Relaxed surfaces of PtSi (Pnma)

Miller indices refer to the conventional cell with roughly a = 5.6 Å, b = 3.6 Å, c = 5.9 Å. A slab's termination, or an adsorbate's site, needn't be the most stable one. Unless it was free, the lattice is the bulk crystal's, which may come from another functional.

A (011) slab with O added as an adsorbate (1 O, 12 Pt and 12 Si atoms), relaxed in r2SCAN with the first 14 atoms held:
25
Lattice="5.616 0 0 0 6.9595 0 0 0 22.4446" pbc="T T F"
Si 1.814 0.786 5.96
Si 0.994 4.266 5.96
Pt 0.003 2.196 6.868
Pt 2.805 5.676 6.868
Pt 2.763 2.817 7.049
Pt 0.045 6.296 7.049
Si 3.831 0.767 7.813
Si 4.593 4.247 7.813
Si 0.998 2.593 8.946
Si 1.81 6.072 8.946
Pt 0.039 0.517 9.799
Pt 2.769 3.997 9.799
Pt 2.847 1.09 10.146
Pt 5.577 4.569 10.146
Si 3.896 6.035 10.935
Si 4.556 2.5 10.961
Si 1.712 4.405 12.118
Si 0.88 0.921 12.205
Pt 2.804 2.417 12.761
Pt 5.493 5.828 12.896
Pt 2.726 6.444 12.912
Pt 0.003 2.963 12.961
Si 3.82 4.236 13.876
Si 4.144 6.508 14.888
O 3.753 4.919 15.389

A (011) slab with O added as an adsorbate (1 O, 12 Pt and 12 Si atoms), relaxed in r2SCAN with the first 14 atoms held:
25
Lattice="5.616 0 0 0 6.9595 0 0 0 22.4446" pbc="T T F"
Si 1.814 0.786 5.96
Si 0.994 4.266 5.96
Pt 0.003 2.196 6.868
Pt 2.805 5.676 6.868
Pt 2.763 2.817 7.049
Pt 0.045 6.296 7.049
Si 3.831 0.767 7.813
Si 4.593 4.247 7.813
Si 0.998 2.593 8.946
Si 1.81 6.072 8.946
Pt 0.039 0.517 9.799
Pt 2.769 3.997 9.799
Pt 2.847 1.09 10.146
Pt 5.577 4.569 10.146
Si 3.86 6.002 10.933
Si 4.542 2.536 10.954
Si 0.999 0.849 12.123
Si 1.778 4.325 12.148
Pt 2.833 2.282 12.869
Pt 5.539 5.758 12.913
Pt 5.586 2.894 13.047
Pt 2.788 6.359 12.981
Si 4.589 0.827 13.827
Si 3.852 4.305 14.071
O 3.354 4.451 15.515

A (011) slab (12 Pt and 12 Si atoms), relaxed in r2SCAN with the first 14 atoms held:
24
Lattice="5.616 0 0 0 6.9595 0 0 0 22.4446" pbc="T T F"
Si 1.814 0.786 5.96
Si 0.994 4.266 5.96
Pt 0.003 2.196 6.868
Pt 2.805 5.676 6.868
Pt 2.763 2.817 7.049
Pt 0.045 6.296 7.049
Si 3.831 0.767 7.813
Si 4.593 4.247 7.813
Si 0.998 2.593 8.946
Si 1.81 6.072 8.946
Pt 0.039 0.517 9.799
Pt 2.769 3.997 9.799
Pt 2.847 1.09 10.146
Pt 5.577 4.569 10.146
Si 4.558 2.515 10.965
Si 3.869 6.018 10.958
Si 1.748 4.372 12.088
Si 0.928 0.919 12.207
Pt 2.833 2.387 12.778
Pt 5.539 5.814 12.807
Pt 0.003 2.954 12.971
Pt 2.737 6.411 12.962
Si 3.79 4.212 13.983
Si 4.313 6.387 14.808

A (011) slab with S added as an adsorbate (12 Pt, 1 S and 12 Si atoms), relaxed in r2SCAN with the first 14 atoms held:
25
Lattice="5.616 0 0 0 6.9595 0 0 0 22.4446" pbc="T T F"
Si 1.814 0.786 5.96
Si 0.994 4.266 5.96
Pt 0.003 2.196 6.868
Pt 2.805 5.676 6.868
Pt 2.763 2.817 7.049
Pt 0.045 6.296 7.049
Si 3.831 0.767 7.813
Si 4.593 4.247 7.813
Si 0.998 2.593 8.946
Si 1.81 6.072 8.946
Pt 0.039 0.517 9.799
Pt 2.769 3.997 9.799
Pt 2.847 1.09 10.146
Pt 5.577 4.569 10.146
Si 4.562 2.528 10.961
Si 3.843 6.003 10.968
Si 1.034 0.829 12.123
Si 1.786 4.313 12.106
Pt 5.556 5.725 12.845
Pt 2.858 2.288 12.903
Pt 5.614 2.847 13.076
Pt 2.794 6.355 13.066
Si 4.646 0.781 13.881
Si 3.876 4.279 13.994
S 2.9 5.148 15.548
